Relaxed structures from a DFT study of interstitial H in amorphous In-Ga-Sn oxide (In:Ga:Sn = 4:1:1)

They can include metastable forms and reference structures, such as a clean host or a free molecule. Learned potentials proposed many of the starting structures, and made any amorphous part.

A periodic cell (Ga10HIn40O95Sn10, charge -1), relaxed in r2SCAN:
156
Lattice="12.7366 0 0 0 12.7366 0 0 0 12.7366" pbc="T T T"
In 1.022 8.295 0.039
In 3.939 6.642 0.107
O 11.668 8.449 0.248
O 12.455 0.239 0.272
O 10.114 11.429 0.518
O 2.744 4.977 0.656
O 9.598 1.621 0.834
O 12.29 3.183 0.768
In 3.46 0.904 0.889
O 4.493 2.714 0.878
In 0.502 5.143 0.853
In 10.193 3.717 1.015
O 11.127 5.788 0.972
In 0.963 11.464 0.997
O 6.541 12.276 0.963
Ga 10.844 0.307 1.196
In 7.433 8.066 1.332
O 5.449 7.102 1.411
O 2.062 9.648 1.355
O 8.233 4.413 1.628
In 6.55 3.043 1.657
O 4.633 10.079 1.687
O 9.483 8.318 1.824
O 0.734 7.074 1.976
O 12.217 10.689 2.228
In 11.359 7.455 2.297
In 10.122 10.202 2.262
O 2.195 1.629 2.542
In 3.153 3.875 2.495
O 4.605 0.255 2.642
Sn 5.971 11.312 2.61
In 0.162 2.343 2.719
O 1.01 4.325 2.743
O 5.277 4.411 2.743
O 11.665 0.722 2.843
O 7.175 9.629 2.795
Ga 3.271 9.957 2.974
O 10.648 3.727 3.094
O 3.24 5.985 3.242
O 2.186 11.544 3.228
Sn 5.251 6.316 3.317
O 7.291 6.766 3.371
In 8.864 5.092 3.453
Ga 1.765 7 3.537
O 6.723 2.529 3.69
O 9.753 11.548 3.696
O 10.524 6.312 3.922
In 0.526 10.036 3.887
Sn 3.167 0.479 3.983
O 2.18 8.762 3.953
O 11.563 8.803 3.996
O 7.135 12.086 4.007
O 4.669 10.575 4.185
In 12.044 4.749 4.269
O 3.726 2.843 4.366
O 4.873 7.856 4.562
In 6.91 8.545 4.589
Ga 5.467 3.499 4.716
In 11.281 12.508 4.683
O 0.382 2.922 4.827
O 0.569 6.397 4.852
In 6.764 1.007 5.064
O 5.479 5.273 5.279
In 8.537 11.106 5.321
O 8.279 4.665 5.366
O 8.847 8.95 5.435
O 0.156 11.399 5.379
O 2.042 0.922 5.535
In 10.562 7.72 5.499
O 4.684 0.151 5.638
O 10.589 1.393 5.706
In 2.264 3.17 5.852
O 6.758 10.134 6.122
O 11.321 4.479 6.219
Sn 4.859 10.821 6.188
O 5.93 2.459 6.334
Ga 7.055 5.667 6.276
O 2.577 5.283 6.433
O 2.814 10.805 6.38
O 10.306 11.481 6.449
In 4.301 7.179 6.513
O 7.864 0.087 6.59
O 6.612 7.416 6.596
In 12.056 2.528 6.682
Ga 9.586 4.524 6.807
O 9.33 6.529 6.803
Sn 1.408 12.191 6.774
Sn 0.929 6.44 6.876
O 2.236 7.939 6.917
Ga 9.44 1.024 7.086
O 8.83 2.794 7.108
O 11.911 7.331 7.196
Sn 4.611 1.032 7.543
In 7.948 8.788 7.517
O 4.489 9.178 7.475
O 12.71 0.54 7.599
O 3.587 2.757 7.563
O 1.034 3.294 7.588
Ga 2.494 9.533 7.773
In 11.352 10.479 7.871
O 6.979 4.925 7.954
O 10.033 8.928 8.022
O 0.754 10.54 8.028
O 5.337 11.757 7.997
O 2.784 0.24 8.218
In 7.189 2.934 8.288
O 4.472 6.209 8.36
O 11.067 2.345 8.518
In 3.059 4.728 8.479
Sn 10.263 6.962 8.581
O 9.363 0.173 8.735
O 10.017 4.935 8.679
O 1.241 5.917 8.827
O 6.073 1.337 8.911
In 1.739 1.923 8.947
In 7.357 12.243 8.874
O 8.249 7.346 9.233
O 7.323 10.066 9.183
In 11.348 0.498 9.439
In 6.252 6.209 9.465
In 5.047 9.884 9.45
O 2.872 10.074 9.53
O 11.596 11.187 9.875
O 2.704 3.443 10.038
Sn 10.454 3.505 10.037
O 8.433 2.905 10.082
In 1.204 11.276 10.107
O 11.395 6.745 10.227
O 0.693 0.634 10.25
Ga 0.192 5.646 10.307
O 5.873 8.091 10.373
O 12.416 3.882 10.6
Sn 7.818 8.618 10.833
O 9.796 8.871 11.007
O 7.68 12.426 10.997
O 10.742 1.698 11.108
O 4.536 5.291 11.323
O 5.136 10.916 11.274
H 5.49 5.085 11.419
In 7.702 4.613 11.459
In 8.558 1.418 11.73
O 9.8 4.568 11.719
In 11.114 10.244 11.8
O 0.554 10.276 11.823
In 0.113 1.972 11.886
O 0.866 6.308 11.88
In 3.409 3.558 11.951
O 3.038 8.235 12.005
In 10.312 6.961 12.104
O 8.148 7.02 12.244
Ga 6.724 11.365 12.169
O 2.107 2.074 12.445
O 7.118 2.798 12.436
O 7.353 9.647 12.497
In 3.693 10.14 12.58
O 2.717 12.001 12.654

A periodic cell (Ga10HIn40O95Sn10, charge -1), relaxed in HSE06:
156
Lattice="12.7366 0 0 0 12.7366 0 0 0 12.7366" pbc="T T T"
In 1.005 8.299 0.053
In 3.926 6.641 0.18
O 12.473 0.26 0.287
O 11.655 8.468 0.251
O 10.149 11.441 0.505
O 2.719 4.974 0.661
O 9.611 1.632 0.806
O 12.29 3.194 0.763
In 3.433 0.926 0.898
O 4.484 2.714 0.873
In 0.48 5.151 0.864
In 10.189 3.727 1.015
O 11.105 5.808 0.955
In 0.95 11.462 0.987
O 6.516 12.237 0.973
Ga 10.855 0.328 1.187
In 7.438 8.089 1.322
O 5.467 7.104 1.433
O 2.025 9.657 1.357
In 6.537 3.077 1.652
O 8.251 4.385 1.685
O 4.597 10.072 1.7
O 9.477 8.353 1.859
O 0.705 7.073 1.986
In 10.149 10.225 2.239
O 12.22 10.71 2.244
In 11.335 7.453 2.302
O 2.171 1.629 2.544
In 3.139 3.905 2.508
O 4.572 0.239 2.644
Sn 5.941 11.291 2.614
In 0.139 2.364 2.731
O 1.008 4.33 2.744
O 5.257 4.427 2.724
O 11.645 0.743 2.844
O 7.12 9.602 2.797
Ga 3.245 9.967 2.984
O 10.699 3.748 3.082
O 3.249 6.03 3.197
O 2.17 11.542 3.24
Sn 5.265 6.315 3.332
O 7.294 6.754 3.399
In 8.886 5.09 3.477
Ga 1.755 7.005 3.535
O 6.676 2.509 3.667
O 9.75 11.53 3.693
O 10.536 6.31 3.934
O 2.157 8.769 3.947
In 0.512 10.038 3.892
Sn 3.136 0.469 3.967
O 11.579 8.783 4.004
O 7.12 12.063 3.992
O 4.65 10.568 4.196
In 12.061 4.752 4.298
O 3.701 2.872 4.362
O 4.89 7.83 4.601
In 6.918 8.532 4.594
Ga 5.449 3.481 4.715
In 11.269 12.502 4.672
O 0.391 2.924 4.837
O 0.596 6.383 4.868
In 6.747 0.988 5.03
O 5.497 5.252 5.264
In 8.528 11.097 5.307
O 8.301 4.666 5.377
O 8.842 8.944 5.444
O 0.16 11.418 5.359
O 2.053 0.911 5.534
In 10.564 7.724 5.504
O 4.682 0.144 5.634
O 10.608 1.377 5.712
In 2.263 3.148 5.871
O 6.751 10.125 6.111
O 11.328 4.447 6.227
Sn 4.861 10.828 6.188
O 5.934 2.437 6.308
Ga 7.054 5.651 6.269
O 2.816 10.816 6.398
O 10.3 11.453 6.422
O 7.87 0.089 6.545
O 2.547 5.25 6.458
In 4.341 7.218 6.556
O 6.636 7.404 6.615
In 12.066 2.506 6.692
Ga 9.601 4.517 6.818
O 9.359 6.521 6.804
Sn 1.401 12.193 6.77
Sn 0.951 6.447 6.888
O 2.266 7.928 6.951
Ga 9.432 1.017 7.062
O 8.839 2.788 7.109
O 11.924 7.298 7.188
Sn 4.619 1.031 7.519
In 7.964 8.792 7.518
O 4.495 9.2 7.484
O 12.671 0.484 7.587
O 3.616 2.757 7.552
O 1.049 3.211 7.608
Ga 2.491 9.545 7.776
O 6.982 4.911 7.946
In 11.337 10.504 7.867
O 10.06 8.918 8
O 0.742 10.532 8.017
O 5.346 11.762 7.987
O 2.791 0.253 8.193
In 7.195 2.927 8.264
O 4.496 6.187 8.357
O 11.07 2.349 8.52
In 3.071 4.724 8.473
Sn 10.274 6.957 8.569
O 9.365 0.158 8.705
O 10.018 4.933 8.689
O 1.24 5.892 8.831
O 6.088 1.333 8.871
In 7.363 12.249 8.874
In 1.798 1.915 8.989
O 8.275 7.36 9.225
O 7.34 10.081 9.17
In 11.351 0.509 9.424
In 5.05 9.896 9.45
In 6.283 6.208 9.458
O 2.863 10.089 9.526
O 11.589 11.2 9.863
O 2.779 3.439 10.032
Sn 10.463 3.5 10.036
O 8.441 2.883 10.067
In 1.176 11.265 10.085
O 0.702 0.628 10.238
O 11.382 6.744 10.222
Ga 0.187 5.655 10.314
O 5.906 8.104 10.321
O 12.411 3.891 10.605
Sn 7.83 8.624 10.822
O 9.799 8.894 10.997
O 7.652 12.454 11.001
O 10.754 1.693 11.093
O 5.119 10.892 11.282
In 7.702 4.575 11.385
H 5.487 5.138 11.448
O 4.534 5.315 11.397
In 8.555 1.431 11.728
O 9.782 4.536 11.714
O 0.543 10.282 11.808
In 11.114 10.251 11.783
In 0.114 1.975 11.886
O 0.831 6.321 11.897
In 3.411 3.574 11.964
In 10.315 6.986 12.093
O 3.035 8.227 12.068
O 8.171 7.063 12.246
Ga 6.707 11.366 12.163
O 2.114 2.075 12.401
O 7.132 2.821 12.444
O 7.355 9.655 12.471
In 3.674 10.144 12.597
O 2.72 12.002 12.699

A periodic cell (Ga10HIn40O95Sn10, charge -1), relaxed in r2SCAN:
156
Lattice="12.7366 0 0 0 12.7366 0 0 0 12.7366" pbc="T T T"
O 3.264 5.11 0.25
O 11.738 8.41 0.201
O 12.385 0.39 0.298
In 3.631 10.107 0.306
O 10.194 11.377 0.524
In 0.498 5.073 0.724
O 9.442 1.601 0.758
O 12.183 3.188 0.76
In 0.792 11.479 0.804
O 4.501 2.606 0.897
O 11.106 5.743 0.934
O 6.601 12.243 0.927
In 3.335 0.884 0.966
In 10.135 3.653 0.989
Ga 10.748 0.348 1.198
O 5.568 7.162 1.274
In 7.48 8.138 1.374
O 1.771 9.688 1.406
O 8.116 4.429 1.46
In 6.576 2.753 1.667
O 9.535 8.329 1.711
O 0.732 6.931 1.887
O 4.658 9.986 2.111
In 3.352 3.993 2.184
In 11.384 7.416 2.241
In 10.22 10.193 2.324
O 1.284 4.102 2.4
O 12.233 11.061 2.395
O 2.011 0.971 2.616
In 0.322 2.211 2.617
O 5.448 4.434 2.64
Sn 6.084 11.385 2.629
O 4.637 0.185 2.664
O 11.444 0.968 2.835
O 7.295 9.719 2.795
O 10.369 3.846 3.074
O 3.268 5.943 3.068
Sn 5.246 6.354 3.128
In 8.724 5.214 3.344
O 7.252 6.875 3.34
Ga 1.752 6.862 3.438
O 9.685 11.601 3.644
O 6.709 2.442 3.665
Ga 3.748 9.573 3.731
In 0.76 10.071 3.695
O 11.57 8.886 3.829
O 2.673 11.127 3.796
O 10.422 6.4 3.893
O 2.166 8.557 3.999
Sn 3.268 0.273 4.13
O 3.712 2.883 4.122
O 7.114 12.178 4.085
In 11.836 4.709 4.234
O 4.708 7.872 4.359
Ga 5.449 3.584 4.525
In 6.769 8.666 4.561
In 11.333 12.45 4.555
O 0.359 3.012 4.687
O 0.466 6.291 4.691
O 5.238 10.241 4.754
O 5.375 5.395 5.137
In 6.551 1.049 5.235
O 0.298 11.465 5.23
O 8.199 4.798 5.293
In 10.433 7.897 5.385
In 8.541 11.25 5.374
O 8.628 9.051 5.471
O 2.079 0.953 5.589
O 4.71 0.051 5.671
O 10.702 1.292 5.748
In 2.297 3.172 5.659
O 5.907 2.797 6.198
O 11.275 4.481 6.211
Ga 6.904 5.688 6.209
O 10.466 11.174 6.237
O 2.483 5.371 6.27
In 4.178 7.192 6.44
O 7.982 0.3 6.517
O 6.476 7.488 6.491
In 12.096 2.537 6.634
O 2.9 10.846 6.575
Sn 4.946 10.98 6.623
Ga 9.511 4.613 6.731
Sn 0.815 6.505 6.722
O 9.269 6.622 6.76
O 2.162 7.975 6.847
Sn 1.397 12.172 6.762
O 6.997 10.653 6.895
H 4.57 2.8 6.955
O 8.759 2.921 7.042
Ga 9.493 1.22 7.129
O 11.82 7.474 7.065
O 3.649 2.913 7.35
O 1.108 3.28 7.505
O 0.056 0.621 7.648
In 7.813 8.778 7.593
O 4.502 9.116 7.592
Ga 2.455 9.498 7.814
O 6.827 4.945 7.908
In 11.286 10.421 7.898
O 0.695 10.529 7.987
In 7.044 2.901 8.154
O 9.861 8.943 8.185
In 2.885 4.699 8.303
O 4.274 6.243 8.336
O 10.913 2.304 8.414
Sn 10.198 6.979 8.534
O 2.582 0.019 8.608
O 9.429 0.007 8.601
O 9.974 4.969 8.609
O 5.171 11.544 8.642
O 6.212 1.141 8.736
O 1.081 5.893 8.667
In 7.43 12.033 8.713
In 1.648 1.869 8.9
O 8.052 7.2 9.268
In 6.058 6.171 9.37
O 7.173 9.828 9.448
In 11.302 0.494 9.45
O 2.738 9.873 9.603
Sn 4.489 0.462 9.662
In 4.863 9.646 9.736
O 2.755 3.42 9.947
O 11.538 11.167 9.861
O 8.262 2.953 10.003
Sn 10.263 3.503 9.965
In 1.216 11.331 10.024
Ga 0.109 5.606 10.202
O 11.354 6.752 10.161
O 0.562 0.715 10.315
O 12.283 3.857 10.498
O 5.672 7.839 10.663
Sn 7.751 8.471 10.88
O 7.582 12.358 10.908
O 10.585 1.726 11.04
O 9.728 8.736 11.081
O 5.609 5.088 11.189
O 5 10.787 11.52
In 8.438 1.406 11.587
O 9.686 4.565 11.69
In 11.078 10.164 11.746
O 0.511 10.301 11.721
In 3.663 3.469 11.79
O 0.841 6.226 11.777
In 0.087 2.07 11.859
In 7.584 4.696 12.028
In 10.325 6.897 12.077
Ga 6.699 11.289 12.138
O 8.073 6.853 12.244
O 3.144 8.25 12.179
In 4.495 6.698 12.288
O 6.982 2.696 12.406
O 2.087 2.28 12.55
O 7.327 9.569 12.501
In 1.096 8.228 12.725
O 2.682 11.973 12.711

A periodic cell (Ga10HIn40O95Sn10, charge -1), relaxed in HSE06:
156
Lattice="12.7366 0 0 0 12.7366 0 0 0 12.7366" pbc="T T T"
O 2.694 11.953 0.033
O 3.346 5.095 0.209
O 11.749 8.403 0.187
O 12.401 0.368 0.312
In 3.628 10.078 0.31
O 10.23 11.37 0.531
O 9.458 1.593 0.745
In 0.408 5.067 0.743
O 12.148 3.174 0.765
In 0.795 11.44 0.792
O 4.466 2.584 0.889
O 11.064 5.762 0.927
O 6.576 12.218 0.937
In 3.309 0.871 1.007
In 10.11 3.641 1.001
Ga 10.764 0.35 1.196
O 5.6 7.167 1.269
In 7.498 8.162 1.371
O 1.776 9.648 1.361
O 8.122 4.446 1.485
In 6.538 2.79 1.655
O 9.543 8.372 1.744
O 0.694 6.91 1.902
O 4.63 9.985 2.129
In 3.357 4.024 2.168
In 11.367 7.426 2.244
O 1.297 4.08 2.34
In 10.262 10.213 2.331
O 12.269 11.02 2.394
In 0.33 2.212 2.634
O 5.441 4.452 2.614
Sn 6.061 11.37 2.627
O 4.609 0.155 2.687
O 2.012 0.975 2.657
O 11.469 0.949 2.838
O 7.246 9.7 2.802
O 3.273 5.978 3.017
O 10.382 3.877 3.071
Sn 5.254 6.362 3.119
O 7.251 6.878 3.345
In 8.734 5.228 3.357
Ga 1.743 6.855 3.434
O 6.659 2.429 3.635
Ga 3.739 9.552 3.746
In 0.741 10.063 3.746
O 9.7 11.594 3.655
O 2.653 11.096 3.82
O 10.426 6.411 3.897
O 11.574 8.875 3.855
O 2.147 8.55 3.994
Sn 3.252 0.224 4.145
O 3.692 2.957 4.115
O 7.093 12.146 4.079
In 11.826 4.716 4.262
O 4.702 7.851 4.372
Ga 5.435 3.585 4.521
In 6.763 8.656 4.568
In 11.323 12.463 4.575
O 0.364 3.03 4.684
O 0.487 6.264 4.707
O 5.219 10.204 4.79
O 5.395 5.392 5.113
In 6.54 1.039 5.204
O 0.292 11.488 5.243
O 8.211 4.811 5.295
In 10.427 7.893 5.395
In 8.535 11.25 5.367
O 8.619 9.054 5.475
O 2.097 0.946 5.595
O 4.713 0.027 5.657
In 2.299 3.17 5.658
O 10.721 1.305 5.755
O 5.914 2.784 6.178
O 11.265 4.464 6.219
Ga 6.9 5.683 6.204
O 10.453 11.19 6.245
O 2.483 5.375 6.291
O 7.996 0.313 6.452
In 4.194 7.217 6.467
O 6.487 7.488 6.502
In 12.098 2.545 6.646
O 2.901 10.866 6.6
Sn 4.951 10.979 6.634
Ga 9.508 4.612 6.742
Sn 0.839 6.509 6.734
O 9.288 6.619 6.76
Sn 1.395 12.185 6.774
H 4.581 2.825 6.934
O 2.174 7.981 6.869
O 6.999 10.672 6.908
O 8.764 2.923 7.044
Ga 9.482 1.22 7.103
O 11.832 7.434 7.055
O 3.665 2.941 7.326
O 1.12 3.257 7.498
O 0.049 0.619 7.648
In 7.827 8.8 7.592
O 4.502 9.13 7.608
Ga 2.454 9.515 7.822
O 6.833 4.938 7.902
In 11.273 10.443 7.896
O 0.682 10.539 7.986
In 7.052 2.895 8.139
O 9.89 8.93 8.149
In 2.903 4.696 8.299
O 4.302 6.227 8.328
O 10.92 2.311 8.419
Sn 10.209 6.974 8.523
O 2.566 0.042 8.599
O 9.411 0.017 8.576
O 9.962 4.972 8.621
O 5.164 11.548 8.646
O 6.219 1.135 8.704
O 1.09 5.872 8.675
In 7.429 12.037 8.734
In 1.618 1.867 8.913
O 8.072 7.231 9.257
In 11.278 0.501 9.437
In 6.095 6.195 9.352
O 7.208 9.855 9.443
Sn 4.486 0.489 9.62
O 2.732 9.9 9.603
In 4.858 9.665 9.744
O 11.512 11.182 9.848
O 2.77 3.398 9.927
O 8.283 2.899 9.973
Sn 10.253 3.494 9.963
In 1.189 11.335 10.007
Ga 0.106 5.593 10.204
O 11.352 6.742 10.152
O 0.539 0.711 10.309
O 12.266 3.853 10.504
O 5.7 7.877 10.629
Sn 7.768 8.494 10.869
O 7.566 12.383 10.925
O 10.588 1.716 11.034
O 9.743 8.757 11.064
O 5.72 5.175 11.176
O 4.999 10.759 11.539
In 8.43 1.429 11.589
O 9.669 4.532 11.693
In 11.085 10.17 11.741
O 0.497 10.313 11.699
In 3.564 3.419 11.804
O 0.821 6.191 11.8
In 0.041 2.044 11.868
In 7.603 4.745 12.069
In 10.34 6.924 12.06
Ga 6.691 11.291 12.14
O 8.12 6.893 12.248
O 3.159 8.214 12.179
In 4.546 6.696 12.274
O 7.009 2.737 12.424
O 2.039 2.227 12.548
O 7.351 9.579 12.489
In 1.107 8.188 12.727

A periodic cell (Ga10In40O95Sn10), relaxed in r2SCAN:
155
Lattice="12.7366 0 0 0 12.7366 0 0 0 12.7366" pbc="T T T"
O 3.315 5.111 0.124
O 11.736 8.392 0.172
O 12.417 0.402 0.335
In 3.637 10.103 0.273
O 10.201 11.385 0.517
O 12.174 3.183 0.747
In 0.44 5.086 0.711
O 9.47 1.591 0.775
O 4.512 2.614 0.844
In 0.809 11.465 0.806
In 3.327 0.907 0.878
O 6.626 12.248 0.901
In 10.131 3.646 1.009
O 11.086 5.748 0.955
Ga 10.773 0.336 1.218
O 5.58 7.203 1.218
In 7.502 8.153 1.342
O 1.796 9.674 1.367
O 8.114 4.414 1.459
In 6.564 2.782 1.691
O 9.543 8.355 1.71
O 0.72 6.938 1.871
In 3.341 4.047 2.04
O 4.655 10.005 2.089
In 11.382 7.438 2.233
O 1.291 4.097 2.343
In 10.211 10.215 2.33
O 12.237 11.03 2.377
O 1.989 0.948 2.526
O 4.631 0.201 2.613
In 0.319 2.214 2.602
O 5.437 4.476 2.571
Sn 6.084 11.399 2.596
O 7.305 9.741 2.77
O 11.455 0.963 2.858
O 3.271 5.975 2.983
O 10.36 3.84 3.089
Sn 5.244 6.405 3.061
In 8.72 5.226 3.333
O 7.253 6.894 3.305
Ga 1.749 6.871 3.413
Ga 3.737 9.581 3.698
In 0.724 10.071 3.733
O 9.697 11.615 3.666
O 6.646 2.527 3.763
O 2.638 11.118 3.771
O 3.67 2.904 3.948
O 10.417 6.404 3.883
O 11.559 8.89 3.853
Sn 3.236 0.257 4.045
O 2.155 8.562 3.991
O 7.093 12.234 4.046
In 11.813 4.719 4.246
O 4.707 7.899 4.318
Ga 5.319 3.678 4.423
In 6.78 8.687 4.532
In 11.308 12.503 4.608
O 0.36 3.034 4.675
O 0.475 6.282 4.676
O 5.232 10.259 4.732
O 5.375 5.442 5.079
In 6.442 1.067 5.223
O 8.187 4.779 5.278
O 0.254 11.464 5.273
In 10.424 7.884 5.385
In 8.503 11.295 5.355
O 2.064 0.959 5.505
In 2.336 3.171 5.517
O 8.636 9.083 5.459
O 4.659 0.06 5.635
O 10.692 1.393 5.748
O 11.283 4.472 6.238
O 2.51 5.36 6.2
Ga 6.904 5.701 6.176
O 5.475 2.92 6.257
O 10.383 11.354 6.337
In 4.194 7.234 6.4
O 7.908 0.376 6.466
O 6.487 7.502 6.458
In 12.162 2.56 6.65
O 2.895 10.859 6.555
Sn 4.94 10.992 6.6
Ga 9.499 4.603 6.735
Sn 0.843 6.495 6.704
O 9.277 6.601 6.739
Sn 1.418 12.21 6.75
O 2.172 7.978 6.839
O 4.124 2.966 6.881
O 6.996 10.689 6.875
Ga 9.438 1.266 7.077
O 8.66 2.947 7.073
O 11.842 7.451 7.055
O 1.368 3.184 7.439
O 0.072 0.666 7.634
In 7.821 8.807 7.566
O 4.508 9.135 7.569
Ga 2.454 9.511 7.796
In 11.311 10.41 7.848
O 6.801 4.937 7.871
O 0.7 10.554 7.979
O 9.888 8.934 8.111
In 2.999 4.642 8.166
In 7.057 2.95 8.341
O 4.289 6.255 8.279
O 10.949 2.36 8.409
Sn 10.212 6.976 8.512
O 2.595 0.055 8.582
O 9.324 0.178 8.619
O 9.94 4.97 8.618
O 1.137 5.795 8.618
O 5.175 11.567 8.616
O 6.175 1.184 8.729
In 7.403 12.058 8.708
In 1.604 1.849 8.985
O 8.058 7.217 9.219
In 6.069 6.197 9.325
In 11.251 0.5 9.41
O 7.184 9.839 9.424
O 2.745 9.894 9.58
Sn 4.473 0.46 9.678
O 3.081 3.263 9.726
In 4.871 9.66 9.713
O 11.482 11.179 9.82
Sn 10.31 3.526 9.978
In 1.199 11.316 10.021
O 8.266 3.049 10.108
O 11.39 6.728 10.122
Ga 0.159 5.605 10.165
O 0.515 0.673 10.318
O 12.366 3.831 10.454
O 5.684 7.845 10.63
Sn 7.771 8.467 10.849
O 7.586 12.37 10.895
O 10.588 1.736 11.03
O 9.752 8.713 11.022
O 5.649 5.065 11.121
O 5.017 10.782 11.501
In 8.461 1.381 11.63
In 3.769 3.472 11.68
O 9.759 4.584 11.698
In 11.064 10.161 11.73
O 0.482 10.306 11.707
O 0.84 6.218 11.763
In 0.079 2.053 11.863
In 7.626 4.654 11.964
In 10.348 6.879 12.047
O 3.147 8.252 12.126
Ga 6.713 11.287 12.118
In 4.524 6.72 12.224
O 8.091 6.839 12.203
O 2.134 2.3 12.377
O 7.002 2.673 12.437
O 7.363 9.572 12.467
In 1.101 8.223 12.701
O 2.679 11.97 12.664
